Relaxed structures from a DFT study of these cases:
- a 2-atom Co cluster on α-cristobalite SiO2(101) with 4.9 Si-CH3 per nm²
- a single Co adatom on α-cristobalite SiO2(101) with 4.9 Si-CH3 per nm²
- a 3-atom Co cluster on α-cristobalite SiO2(101) with 4.9 Si-CH3 per nm²
- a 4-atom Co cluster on α-cristobalite SiO2(101) with 4.9 Si-CH3 per nm²
- a 5-atom Co cluster on α-cristobalite SiO2(101) with 4.9 Si-CH3 per nm²
- a 6-atom Co cluster on α-cristobalite SiO2(101) with 4.9 Si-CH3 per nm²

They can include metastable forms and reference structures, such as a clean host or a free molecule. Learned potentials proposed many of the starting structures, and made any amorphous part.

A slab (C8Co3H32O56Si32, net moment 5 μB), relaxed in r2SCAN+rVV10 with the first 40 atoms held:
131
Lattice="12.8567 0 0 -2.0524 12.6918 0 0 0 27.8" pbc="T T F"
H 7.08 2.814 2
H 3.353 5.987 2
H -0.375 9.16 2
H 8.755 12.333 2
H 1.73 0.184 2.474
H 10.859 3.357 2.474
H 7.132 6.53 2.474
H 3.405 9.703 2.474
O 5.86 1.102 3.332
O 2.133 4.275 3.332
O 11.262 7.448 3.332
O 7.535 10.621 3.332
Si 6.589 2.542 3.355
Si 2.862 5.715 3.355
Si -0.866 8.888 3.355
Si 8.264 12.061 3.355
Si 2.254 0.294 3.843
O 9.266 0.518 3.774
Si 11.383 3.467 3.843
O 5.539 3.691 3.774
Si 7.656 6.64 3.843
O 1.812 6.864 3.774
Si 3.929 9.813 3.843
O 10.942 10.037 3.774
O 0 2.816 3.898
O 9.129 5.989 3.898
O 5.402 9.162 3.898
O 1.675 12.335 3.898
Si 5.232 0.017 4.345
O 2.383 1.84 4.29
Si 1.505 3.19 4.345
O 11.512 5.013 4.29
Si 10.634 6.363 4.345
O 7.785 8.186 4.29
Si 6.907 9.536 4.345
O 4.058 11.359 4.29
O 7.806 2.577 4.414
O 4.078 5.75 4.414
O 0.351 8.923 4.414
O 9.48 12.096 4.414
Si 9.105 1.719 4.845
Si 5.376 4.892 4.842
Si 1.65 8.068 4.836
Si 10.777 11.239 4.842
O 10.408 2.675 4.865
O 6.681 5.846 4.864
O 2.953 9.021 4.867
O -0.774 12.191 4.866
O 1.563 3.814 5.835
O 10.69 6.995 5.835
O 6.958 10.17 5.833
O 5.21 0.613 5.852
O 8.924 1.114 6.327
O 5.168 4.293 6.321
O 1.458 7.45 6.315
O 10.562 10.634 6.32
O 0.371 2.025 7.341
Si 1.05 3.48 7.321
Si 10.221 6.691 7.347
O 5.773 8.402 7.336
Si 6.463 9.861 7.337
Si 4.725 0.405 7.386
O 9.561 5.225 7.385
O 1.961 11.645 7.519
O 7.39 3.778 7.676
O -0.141 10.067 7.746
O 11.069 0.569 7.807
Si 9.594 1.23 7.793
O 3.708 1.572 7.837
Si 5.9 4.391 7.757
O -0.039 4.594 7.765
O 3.643 6.944 7.765
Si 2.166 7.583 7.755
O 9.15 7.796 7.826
Si -1.606 10.743 7.775
O 5.398 10.98 7.804
O 6.018 5.938 8.233
O 2.252 9.117 8.238
Si 12.561 0.933 8.344
O 9.746 2.771 8.261
Si 8.839 4.118 8.323
Si 5.131 7.291 8.33
O -1.444 12.28 8.252
O 6.027 0.43 8.358
O 2.28 3.596 8.396
O 11.483 6.763 8.371
O 7.7 9.902 8.381
Si 1.31 10.444 8.383
O 8.639 0.444 8.828
O 5.05 3.533 8.813
Si -0.132 5.826 8.819
O 1.263 6.687 8.78
O 10.313 9.968 8.835
Si 5.24 12.228 8.84
Si 8.987 9.036 8.868
Si 3.615 2.761 9.017
Co 2.257 5.034 9.975
C 12.506 1.559 10.077
C 8.653 4.695 10.065
H 7.936 5.517 10.106
C 5.112 7.936 10.072
H 11.733 2.325 10.161
H 5.805 8.769 10.214
C 1.109 10.809 10.181
H 4.111 8.287 10.341
H 0.268 11.485 10.346
H 0.595 2.003 10.399
H 2.765 0.951 10.463
H 4.537 1.033 10.52
H 9.592 5.045 10.498
C 3.618 1.626 10.557
C -0.278 5.25 10.565
C 8.77 8.449 10.598
H 4.189 10.914 10.645
H 1.993 11.253 10.638
C 5.001 11.638 10.569
H 8.268 3.888 10.693
H 11.794 4.498 10.662
H 7.934 7.757 10.697
H 0.89 9.874 10.704
H 12.252 0.754 10.77
H 5.41 7.138 10.772
H 9.674 7.933 10.93
H 5.913 11.158 10.93
H 0.636 4.77 11.006
Co 3.667 3.702 11.171
H -0.509 6.087 11.227
H 4.78 12.473 11.238
H 8.597 9.288 11.275
Co 3.663 5.961 11.494
H 3.51 2.011 11.621

A slab (C8Co3H32O56Si32, net moment 7 μB), relaxed in r2SCAN+rVV10 with the first 40 atoms held:
131
Lattice="12.8567 0 0 -2.0524 12.6918 0 0 0 27.8" pbc="T T F"
H 7.08 2.814 2
H 3.353 5.987 2
H -0.375 9.16 2
H 8.755 12.333 2
H 1.73 0.184 2.474
H 10.859 3.357 2.474
H 7.132 6.53 2.474
H 3.405 9.703 2.474
O 5.86 1.102 3.332
O 2.133 4.275 3.332
O 11.262 7.448 3.332
O 7.535 10.621 3.332
Si 6.589 2.542 3.355
Si 2.862 5.715 3.355
Si -0.866 8.888 3.355
Si 8.264 12.061 3.355
Si 2.254 0.294 3.843
O 9.266 0.518 3.774
Si 11.383 3.467 3.843
O 5.539 3.691 3.774
Si 7.656 6.64 3.843
O 1.812 6.864 3.774
Si 3.929 9.813 3.843
O 10.942 10.037 3.774
O 0 2.816 3.898
O 9.129 5.989 3.898
O 5.402 9.162 3.898
O 1.675 12.335 3.898
Si 5.232 0.017 4.345
O 2.383 1.84 4.29
Si 1.505 3.19 4.345
O 11.512 5.013 4.29
Si 10.634 6.363 4.345
O 7.785 8.186 4.29
Si 6.907 9.536 4.345
O 4.058 11.359 4.29
O 7.806 2.577 4.414
O 4.078 5.75 4.414
O 0.351 8.923 4.414
O 9.48 12.096 4.414
Si 9.103 1.719 4.841
Si 5.374 4.892 4.842
Si 1.648 8.066 4.842
Si 10.777 11.239 4.843
O 10.409 2.672 4.864
O 6.68 5.842 4.868
O 2.953 9.019 4.864
O -0.775 12.193 4.864
O 5.291 0.63 5.839
O 1.538 3.814 5.835
O 10.687 7 5.832
O 6.946 10.155 5.839
O 8.887 1.128 6.322
O 5.165 4.295 6.337
O 1.44 7.465 6.321
O 10.571 10.649 6.327
Si 4.77 0.374 7.341
Si 1.033 3.568 7.345
O 9.411 5.287 7.313
Si 10.151 6.722 7.328
Si 6.417 9.896 7.343
O 0.321 2.126 7.434
O 5.658 8.47 7.37
O 1.934 11.661 7.395
O 3.749 1.572 7.724
O 11.028 0.618 7.784
Si 9.556 1.283 7.783
O 7.305 3.797 7.841
Si 5.853 4.479 7.781
O 0 4.723 7.779
O 3.549 6.947 7.83
Si 2.089 7.635 7.79
O 9.109 7.873 7.765
O -0.169 10.124 7.823
Si -1.637 10.797 7.798
O 5.392 11.068 7.767
O 9.714 2.837 8.207
O 5.957 6.017 8.233
O 2.253 9.191 8.2
O -1.484 12.347 8.241
Si 8.815 4.182 8.339
O 5.978 0.423 8.412
Si 12.499 0.986 8.37
O 2.298 3.652 8.363
O 11.357 6.749 8.408
Si 5.03 7.356 8.366
O 7.638 9.923 8.405
Si 1.317 10.51 8.36
O 8.601 0.53 8.839
Si 3.539 2.729 8.826
O 1.112 6.905 8.845
O 10.252 10.038 8.839
O 4.913 3.674 8.886
Si -0.177 5.921 8.866
Si 8.947 9.07 8.857
Si 5.241 12.26 8.867
C 12.352 1.524 10.128
C 8.793 4.804 10.069
C 4.955 7.919 10.115
C 1.24 11.04 10.124
H 11.529 2.235 10.224
H 7.924 5.45 10.231
H 4.109 8.597 10.249
H 9.683 5.384 10.315
H 0.389 11.707 10.276
H 5.857 8.445 10.429
H 2.139 11.564 10.45
H 2.496 1.319 10.523
H 0.396 2.005 10.51
C 3.292 2.067 10.524
C -0.338 5.282 10.583
C 8.766 8.444 10.576
C 5.061 11.627 10.581
H 11.743 4.523 10.677
H 7.963 7.714 10.678
H 4.258 10.896 10.677
H 12.126 0.667 10.766
Co 5.705 3.586 10.766
H 8.702 3.977 10.779
H 4.817 7.061 10.781
H 1.1 10.172 10.772
H 4.197 1.577 10.902
H 0.61 4.837 10.895
H 9.694 7.966 10.896
H 5.99 11.149 10.898
H 3.018 2.853 11.234
H -0.567 6.092 11.279
H 8.565 9.269 11.263
H 4.86 12.457 11.264
Co 6.78 2.647 12.537
Co 5.731 4.628 12.771

A slab (C8Co3H32O56Si32, net moment 7 μB), relaxed in r2SCAN+rVV10 with the first 40 atoms held:
131
Lattice="12.8567 0 0 -2.0524 12.6918 0 0 0 27.8" pbc="T T F"
H 7.08 2.814 2
H 3.353 5.987 2
H -0.375 9.16 2
H 8.755 12.333 2
H 1.73 0.184 2.474
H 10.859 3.357 2.474
H 7.132 6.53 2.474
H 3.405 9.703 2.474
O 5.86 1.102 3.332
O 2.133 4.275 3.332
O 11.262 7.448 3.332
O 7.535 10.621 3.332
Si 6.589 2.542 3.355
Si 2.862 5.715 3.355
Si -0.866 8.888 3.355
Si 8.264 12.061 3.355
Si 2.254 0.294 3.843
O 9.266 0.518 3.774
Si 11.383 3.467 3.843
O 5.539 3.691 3.774
Si 7.656 6.64 3.843
O 1.812 6.864 3.774
Si 3.929 9.813 3.843
O 10.942 10.037 3.774
O 0 2.816 3.898
O 9.129 5.989 3.898
O 5.402 9.162 3.898
O 1.675 12.335 3.898
Si 5.232 0.017 4.345
O 2.383 1.84 4.29
Si 1.505 3.19 4.345
O 11.512 5.013 4.29
Si 10.634 6.363 4.345
O 7.785 8.186 4.29
Si 6.907 9.536 4.345
O 4.058 11.359 4.29
O 7.806 2.577 4.414
O 4.078 5.75 4.414
O 0.351 8.923 4.414
O 9.48 12.096 4.414
Si 9.102 1.719 4.843
Si 5.376 4.892 4.845
Si 1.646 8.062 4.838
Si 10.777 11.246 4.837
O 10.409 2.671 4.866
O 6.681 5.846 4.864
O 2.952 9.011 4.864
O -0.774 12.195 4.866
O 5.282 0.647 5.831
O 1.571 3.793 5.846
O 10.689 6.992 5.837
O 6.947 10.149 5.841
O 8.899 1.122 6.328
O 5.177 4.306 6.334
O 1.44 7.405 6.304
O 10.53 10.713 6.336
O 9.465 5.253 7.349
Si 10.167 6.702 7.335
Si 4.801 0.403 7.354
Si 1.093 3.578 7.369
O 5.671 8.473 7.399
Si 6.443 9.892 7.353
O 0.316 2.16 7.459
O 2.007 11.683 7.453
O -0.1 10.174 7.597
Si 2.14 7.667 7.728
O 11.055 0.611 7.774
Si 9.574 1.266 7.787
O 3.77 1.58 7.765
O 7.319 3.789 7.8
Si 5.854 4.466 7.792
O 0.133 4.818 7.766
O 3.558 6.907 7.838
O 9.107 7.83 7.78
Si -1.579 10.774 7.761
O 5.424 11.061 7.789
O 2.352 9.227 8.011
O 9.726 2.814 8.232
O 5.999 6.019 8.221
Si 8.808 4.152 8.343
O -1.473 12.334 8.329
O 6.06 0.494 8.368
Si 12.501 1.009 8.38
O 2.307 3.613 8.434
O 11.386 6.76 8.404
Si 5.05 7.331 8.364
O 7.695 9.923 8.384
Si 1.338 10.498 8.356
Si 8.99 9.053 8.848
O 10.348 9.953 8.795
O 8.656 0.496 8.862
Si 3.617 2.751 8.874
O 4.913 3.724 8.873
Si -0.138 5.971 8.872
O 1.101 7.091 8.894
Si 5.259 12.272 8.861
C 12.367 1.551 10.136
C 8.729 4.744 10.086
C 4.938 7.89 10.117
C 1.032 10.688 10.11
H 11.645 2.37 10.188
H 7.945 5.498 10.182
H 4.139 8.63 10.219
Co -0.458 11.993 10.216
Co 0.773 8.671 10.303
H 9.664 5.194 10.423
H 5.86 8.352 10.47
H 2.71 1.248 10.626
H 0.45 1.922 10.554
C 3.435 2.078 10.579
H 11.815 4.506 10.611
C -0.26 5.264 10.562
C 8.815 8.472 10.582
H 4.098 11.027 10.625
C 4.989 11.653 10.57
H 7.983 7.78 10.711
H 12.006 0.741 10.772
H 8.485 3.919 10.759
H 0.686 4.784 10.829
H 4.703 7.05 10.775
H 1.863 10.99 10.763
H 4.39 1.666 10.914
H 9.734 7.966 10.892
H 5.845 11.062 10.903
Co -0.787 10.013 11.227
H 3.123 2.841 11.294
H -0.477 6.036 11.301
H 8.666 9.32 11.253
H 4.863 12.484 11.267
H -0.517 8.351 11.367
H -1.543 11.508 11.456

A slab (C8Co3H32O56Si32, net moment 5 μB), relaxed in PBEsol with the first 40 atoms held:
131
Lattice="12.8567 0 0 -2.0524 12.6918 0 0 0 27.8" pbc="T T F"
H 7.08 2.814 2
H 3.353 5.987 2
H -0.375 9.16 2
H 8.755 12.333 2
H 1.73 0.184 2.474
H 10.859 3.357 2.474
H 7.132 6.53 2.474
H 3.405 9.703 2.474
O 5.86 1.102 3.332
O 2.133 4.275 3.332
O 11.262 7.448 3.332
O 7.535 10.621 3.332
Si 6.589 2.542 3.355
Si 2.862 5.715 3.355
Si -0.866 8.888 3.355
Si 8.264 12.061 3.355
Si 2.254 0.294 3.843
O 9.266 0.518 3.774
Si 11.383 3.467 3.843
O 5.539 3.691 3.774
Si 7.656 6.64 3.843
O 1.812 6.864 3.774
Si 3.929 9.813 3.843
O 10.942 10.037 3.774
O 0 2.816 3.898
O 9.129 5.989 3.898
O 5.402 9.162 3.898
O 1.675 12.335 3.898
Si 5.232 0.017 4.345
O 2.383 1.84 4.29
Si 1.505 3.19 4.345
O 11.512 5.013 4.29
Si 10.634 6.363 4.345
O 7.785 8.186 4.29
Si 6.907 9.536 4.345
O 4.058 11.359 4.29
O 7.806 2.577 4.414
O 4.078 5.75 4.414
O 0.351 8.923 4.414
O 9.48 12.096 4.414
Si 9.107 1.721 4.847
Si 10.783 11.24 4.849
O 10.415 2.676 4.885
Si 5.378 4.891 4.857
O 6.686 5.847 4.883
Si 1.654 8.064 4.858
O 2.959 9.024 4.881
O -0.769 12.199 4.881
O 5.29 0.652 5.843
O 6.968 10.153 5.846
O 1.542 3.785 5.857
O 10.592 6.955 5.872
O 8.906 1.105 6.333
O 5.173 4.293 6.35
O 10.585 10.63 6.329
O 1.478 7.46 6.35
Si 6.463 9.826 7.345
Si 4.849 0.36 7.374
Si 1.092 3.526 7.392
Si 10.142 6.743 7.427
O 5.779 8.367 7.379
O 2.137 11.582 7.435
O 0.412 2.066 7.52
O 9.455 5.277 7.567
O 11.127 0.588 7.729
O -0.024 10.111 7.688
Si 9.645 1.224 7.767
O 7.343 3.714 7.774
Si 5.877 4.402 7.809
O 0.023 4.66 7.829
O 3.629 6.893 7.837
Si 2.16 7.581 7.82
Si -1.524 10.721 7.765
O 5.361 10.94 7.781
O 3.773 1.467 7.862
O 9.1 7.876 7.944
O 9.741 2.753 8.287
O 6.045 5.94 8.302
O 2.341 9.124 8.293
O -1.399 12.265 8.266
O 6.128 0.45 8.386
Si 12.579 0.897 8.41
O 2.362 3.625 8.4
Si 8.791 4.082 8.438
O 11.453 6.798 8.394
Si 5.115 7.278 8.396
O 7.695 9.964 8.42
Si 1.413 10.465 8.368
O 8.766 0.324 8.82
O 10.486 9.847 8.81
Si 5.298 12.171 8.847
Si 3.614 2.711 8.909
O 4.961 3.624 8.897
Si -0.14 5.897 8.883
O 1.205 6.819 8.884
Si 9.03 9.132 9.057
C 5.048 7.886 10.139
C 1.233 11.011 10.123
C 12.427 1.339 10.219
C 8.597 4.435 10.242
H 4.224 8.61 10.241
Co 7.54 11.338 10.171
H 0.543 11.866 10.182
H 8.176 7.2 10.275
H 7.759 5.126 10.42
H 11.353 1.436 10.494
H 0.072 2.278 10.508
H 5.982 8.383 10.453
C 3.338 2.137 10.64
C -0.378 5.285 10.61
H 2.197 11.315 10.559
C 5.156 11.607 10.598
H 2.449 1.494 10.719
H 11.668 4.544 10.671
H 9.501 4.87 10.693
C 8.899 7.921 10.69
H 0.819 10.194 10.734
H 4.446 10.772 10.689
H 0.033 0.518 10.821
H 8.372 3.493 10.767
H 4.85 7.05 10.827
H 9.864 7.398 10.823
H 4.207 1.562 10.996
H 0.551 4.809 10.964
Co 8.854 9.859 11.142
H 6.108 11.239 11.159
H 4.817 12.439 11.236
H 3.201 2.997 11.314
H -0.611 6.115 11.296
Co 9.13 12.094 11.314
H 8.466 8.16 11.717

A slab (C8Co3H32O56Si32, net moment 5 μB), relaxed in rev-vdW-DF2 with the first 40 atoms held:
131
Lattice="12.8567 0 0 -2.0524 12.6918 0 0 0 27.8" pbc="T T F"
H 7.08 2.814 2
H 3.353 5.987 2
H -0.375 9.16 2
H 8.755 12.333 2
H 1.73 0.184 2.474
H 10.859 3.357 2.474
H 7.132 6.53 2.474
H 3.405 9.703 2.474
O 5.86 1.102 3.332
O 2.133 4.275 3.332
O 11.262 7.448 3.332
O 7.535 10.621 3.332
Si 6.589 2.542 3.355
Si 2.862 5.715 3.355
Si -0.866 8.888 3.355
Si 8.264 12.061 3.355
Si 2.254 0.294 3.843
O 9.266 0.518 3.774
Si 11.383 3.467 3.843
O 5.539 3.691 3.774
Si 7.656 6.64 3.843
O 1.812 6.864 3.774
Si 3.929 9.813 3.843
O 10.942 10.037 3.774
O 0 2.816 3.898
O 9.129 5.989 3.898
O 5.402 9.162 3.898
O 1.675 12.335 3.898
Si 5.232 0.017 4.345
O 2.383 1.84 4.29
Si 1.505 3.19 4.345
O 11.512 5.013 4.29
Si 10.634 6.363 4.345
O 7.785 8.186 4.29
Si 6.907 9.536 4.345
O 4.058 11.359 4.29
O 7.806 2.577 4.414
O 4.078 5.75 4.414
O 0.351 8.923 4.414
O 9.48 12.096 4.414
Si 9.103 1.711 4.869
O 10.414 2.673 4.895
Si 5.376 4.889 4.861
O 6.687 5.848 4.892
Si 1.654 8.062 4.865
O 2.96 9.028 4.891
Si 10.781 11.238 4.851
O -0.767 12.197 4.891
O 5.265 0.665 5.834
O 1.582 3.824 5.846
O 6.926 10.209 5.824
O 10.604 6.965 5.873
O 5.162 4.273 6.347
O 10.569 10.621 6.331
O 8.916 1.079 6.365
O 1.495 7.449 6.36
O 0.41 2.026 7.347
Si 4.895 0.379 7.383
Si 1.099 3.495 7.361
Si 10.208 6.697 7.437
Si 6.555 9.883 7.363
O 5.974 8.385 7.471
O 2.266 11.572 7.543
O 9.55 5.213 7.559
O 0.039 10.15 7.562
O 7.37 3.697 7.725
Si -1.472 10.72 7.732
O 11.132 0.524 7.782
Si 9.648 1.174 7.815
Si 5.9 4.387 7.791
O 0.013 4.6 7.837
O 3.733 6.956 7.769
Si 2.224 7.56 7.814
O 3.784 1.443 7.891
O 5.426 10.916 7.916
O 9.143 7.792 8.013
O 7.938 10.112 8.241
O 6.241 0.554 8.291
O 9.733 2.703 8.344
O 6.105 5.923 8.272
O 2.345 9.097 8.331
O -1.365 12.264 8.251
Si 12.624 0.915 8.353
O 2.334 3.554 8.426
Si 8.806 4.058 8.432
O 11.543 6.789 8.37
Si 5.211 7.283 8.407
Si 1.428 10.447 8.373
O 10.593 9.829 8.817
O 8.824 0.249 8.919
Si 3.632 2.698 8.932
O 4.972 3.629 8.89
Si -0.074 5.857 8.885
O 1.317 6.719 8.867
Si 5.281 12.206 8.913
Si 9.122 9.116 9.016
Co 7.967 11.217 10.003
C 12.503 1.509 10.102
C 1.05 10.922 10.126
H 0.355 11.774 10.147
H 11.722 2.279 10.18
C 8.54 4.474 10.217
C 5.114 7.816 10.175
H 7.921 5.377 10.327
H 4.402 8.644 10.301
H 0.587 1.94 10.47
H 6.102 8.156 10.539
C -0.307 5.274 10.626
H 9.816 6.876 10.644
H 0.553 10.074 10.624
H 3.99 10.998 10.605
C 4.802 11.738 10.634
C 3.444 2.123 10.681
H 8.01 3.637 10.698
H 11.667 4.628 10.73
H 1.94 11.187 10.71
H 12.22 0.668 10.758
H 2.654 1.369 10.795
H 9.481 4.632 10.761
H 4.782 6.979 10.809
H 0.576 4.697 10.939
H 4.39 1.672 11.017
Co 8.601 9.242 11.111
C 9.839 7.79 11.247
H 5.651 11.292 11.179
H 4.455 12.619 11.196
H -0.424 6.125 11.311
H 10.867 8.184 11.275
H 3.219 2.967 11.35
Co 8.391 11.324 12.023
H 9.508 7.535 12.283

A slab (C8Co3H32O56Si32, net moment 7 μB), relaxed in PBEsol with the first 40 atoms held:
131
Lattice="12.8567 0 0 -2.0524 12.6918 0 0 0 27.8" pbc="T T F"
H 7.08 2.814 2
H 3.353 5.987 2
H -0.375 9.16 2
H 8.755 12.333 2
H 1.73 0.184 2.474
H 10.859 3.357 2.474
H 7.132 6.53 2.474
H 3.405 9.703 2.474
O 5.86 1.102 3.332
O 2.133 4.275 3.332
O 11.262 7.448 3.332
O 7.535 10.621 3.332
Si 6.589 2.542 3.355
Si 2.862 5.715 3.355
Si -0.866 8.888 3.355
Si 8.264 12.061 3.355
Si 2.254 0.294 3.843
O 9.266 0.518 3.774
Si 11.383 3.467 3.843
O 5.539 3.691 3.774
Si 7.656 6.64 3.843
O 1.812 6.864 3.774
Si 3.929 9.813 3.843
O 10.942 10.037 3.774
O 0 2.816 3.898
O 9.129 5.989 3.898
O 5.402 9.162 3.898
O 1.675 12.335 3.898
Si 5.232 0.017 4.345
O 2.383 1.84 4.29
Si 1.505 3.19 4.345
O 11.512 5.013 4.29
Si 10.634 6.363 4.345
O 7.785 8.186 4.29
Si 6.907 9.536 4.345
O 4.058 11.359 4.29
O 7.806 2.577 4.414
O 4.078 5.75 4.414
O 0.351 8.923 4.414
O 9.48 12.096 4.414
Si 9.107 1.719 4.854
O 10.416 2.673 4.881
Si 5.377 4.89 4.859
O 6.686 5.843 4.885
Si 1.651 8.066 4.854
O 2.959 9.021 4.881
Si 10.781 11.239 4.855
O -0.768 12.195 4.881
O 1.533 3.809 5.847
O 10.686 6.993 5.845
O 5.293 0.622 5.851
O 6.945 10.151 5.851
O 8.887 1.13 6.343
O 1.44 7.472 6.345
O 10.57 10.656 6.35
O 5.169 4.303 6.369
O 9.407 5.28 7.347
Si 4.777 0.377 7.365
Si 1.034 3.569 7.368
Si 10.151 6.717 7.351
O 5.655 8.469 7.402
Si 6.42 9.896 7.365
O 1.93 11.666 7.444
O 0.329 2.121 7.48
O 3.758 1.59 7.735
O 11.033 0.607 7.812
Si 9.561 1.287 7.811
Si 5.86 4.487 7.822
O -0.007 4.725 7.802
Si 2.089 7.641 7.822
O 9.103 7.875 7.784
Si -1.635 10.799 7.829
O 5.388 11.07 7.795
O 7.308 3.784 7.877
O 3.549 6.938 7.869
O -0.167 10.113 7.856
O 9.731 2.838 8.257
O 5.971 6.026 8.288
O 2.267 9.196 8.251
O -1.471 12.347 8.299
O 5.985 0.44 8.444
Si 12.498 0.985 8.424
O 2.303 3.674 8.39
Si 8.815 4.182 8.397
O 11.354 6.758 8.445
Si 5.028 7.363 8.418
O 7.64 9.933 8.438
Si 1.314 10.512 8.415
O 8.614 0.531 8.882
Si 3.529 2.726 8.864
O 4.902 3.694 8.945
Si -0.178 5.921 8.903
O 1.113 6.912 8.889
Si 8.948 9.066 8.892
O 10.257 10.037 8.883
Si 5.245 12.263 8.904
C 8.802 4.797 10.129
C 12.338 1.513 10.187
C 4.958 7.924 10.17
C 1.227 11.025 10.187
H 11.552 2.279 10.27
H 7.961 5.496 10.276
H 4.135 8.642 10.304
H 0.397 11.733 10.331
H 9.735 5.318 10.395
H 2.453 1.285 10.521
H 5.892 8.408 10.491
H 2.153 11.508 10.534
H 0.411 1.932 10.598
C 3.252 2.045 10.551
C -0.335 5.291 10.629
C 8.765 8.447 10.619
C 5.056 11.659 10.633
H 11.725 4.541 10.736
H 7.946 7.721 10.729
H 4.228 10.944 10.746
H 12.04 0.655 10.809
Co 5.594 3.755 10.825
H 8.633 3.965 10.837
H 4.783 7.057 10.833
H 1.036 10.147 10.822
H 4.165 1.564 10.948
H 0.616 4.829 10.936
H 9.697 7.956 10.937
H 5.983 11.162 10.959
H 2.961 2.834 11.263
H -0.543 6.12 11.324
H 8.576 9.289 11.304
H 4.876 12.519 11.302
Co 6.686 2.841 12.412
Co 5.772 4.842 12.642

A slab (C8Co3H32O56Si32, net moment 7 μB), relaxed in rev-vdW-DF2 with the first 40 atoms held:
131
Lattice="12.8567 0 0 -2.0524 12.6918 0 0 0 27.8" pbc="T T F"
H 7.08 2.814 2
H 3.353 5.987 2
H -0.375 9.16 2
H 8.755 12.333 2
H 1.73 0.184 2.474
H 10.859 3.357 2.474
H 7.132 6.53 2.474
H 3.405 9.703 2.474
O 5.86 1.102 3.332
O 2.133 4.275 3.332
O 11.262 7.448 3.332
O 7.535 10.621 3.332
Si 6.589 2.542 3.355
Si 2.862 5.715 3.355
Si -0.866 8.888 3.355
Si 8.264 12.061 3.355
Si 2.254 0.294 3.843
O 9.266 0.518 3.774
Si 11.383 3.467 3.843
O 5.539 3.691 3.774
Si 7.656 6.64 3.843
O 1.812 6.864 3.774
Si 3.929 9.813 3.843
O 10.942 10.037 3.774
O 0 2.816 3.898
O 9.129 5.989 3.898
O 5.402 9.162 3.898
O 1.675 12.335 3.898
Si 5.232 0.017 4.345
O 2.383 1.84 4.29
Si 1.505 3.19 4.345
O 11.512 5.013 4.29
Si 10.634 6.363 4.345
O 7.785 8.186 4.29
Si 6.907 9.536 4.345
O 4.058 11.359 4.29
O 7.806 2.577 4.414
O 4.078 5.75 4.414
O 0.351 8.923 4.414
O 9.48 12.096 4.414
Si 9.104 1.716 4.859
O 10.417 2.672 4.891
Si 5.375 4.887 4.866
O 6.688 5.843 4.895
Si 1.649 8.063 4.859
O 2.961 9.02 4.891
Si 10.778 11.235 4.861
O -0.766 12.194 4.891
O 1.535 3.819 5.847
O 10.69 7.008 5.844
O 6.948 10.165 5.85
O 5.302 0.63 5.852
O 8.87 1.11 6.343
O 1.426 7.449 6.342
O 5.162 4.286 6.374
O 10.558 10.636 6.351
O 9.399 5.277 7.319
Si 10.14 6.723 7.345
Si 4.768 0.386 7.361
Si 1.023 3.574 7.365
O 5.657 8.462 7.383
Si 6.41 9.902 7.36
O 1.923 11.667 7.433
O 0.323 2.118 7.467
O 3.741 1.602 7.717
O 11.034 0.573 7.79
Si 9.563 1.265 7.805
Si 5.859 4.466 7.829
O -0.031 4.728 7.794
O 3.554 6.906 7.846
Si 2.094 7.62 7.814
O 9.079 7.873 7.783
O -0.162 10.084 7.838
Si -1.631 10.779 7.827
O 5.365 11.07 7.791
O 7.309 3.757 7.886
O 9.751 2.825 8.231
O 2.29 9.184 8.221
O 5.986 6.012 8.287
O -1.454 12.334 8.282
Si 12.499 0.967 8.407
O 2.285 3.684 8.401
Si 8.829 4.168 8.376
Si 5.031 7.349 8.399
O 7.625 9.943 8.446
Si 1.322 10.493 8.396
O 5.968 0.448 8.459
O 11.336 6.762 8.455
O 8.61 0.527 8.888
Si 3.514 2.725 8.866
Si -0.19 5.922 8.907
O 1.111 6.91 8.892
Si 8.934 9.067 8.898
O 10.257 10.028 8.89
Si 5.232 12.262 8.91
O 4.895 3.687 8.961
C 8.844 4.797 10.111
C 12.308 1.484 10.177
C 4.927 7.925 10.152
C 1.223 10.982 10.181
H 11.498 2.223 10.261
H 9.764 5.351 10.34
H 7.99 5.471 10.28
H 4.095 8.636 10.262
H 0.372 11.66 10.342
H 2.418 1.225 10.446
C 3.206 1.989 10.531
H 5.846 8.42 10.493
H 2.131 11.484 10.54
H 0.36 1.926 10.606
C -0.324 5.275 10.634
C 8.749 8.443 10.628
C 5.057 11.637 10.638
H 11.761 4.502 10.743
H 7.943 7.704 10.733
H 4.246 10.905 10.746
H 12.03 0.61 10.787
H 8.738 3.968 10.828
H 4.741 7.065 10.817
H 1.059 10.086 10.8
H 4.108 1.502 10.934
Co 5.608 3.785 10.876
H 0.642 4.84 10.932
H 9.687 7.969 10.954
H 5.995 11.156 10.953
H 2.881 2.747 11.26
H -0.551 6.091 11.337
H 8.54 9.28 11.311
H 4.863 12.481 11.32
Co 6.671 2.816 12.482
Co 5.738 4.854 12.723
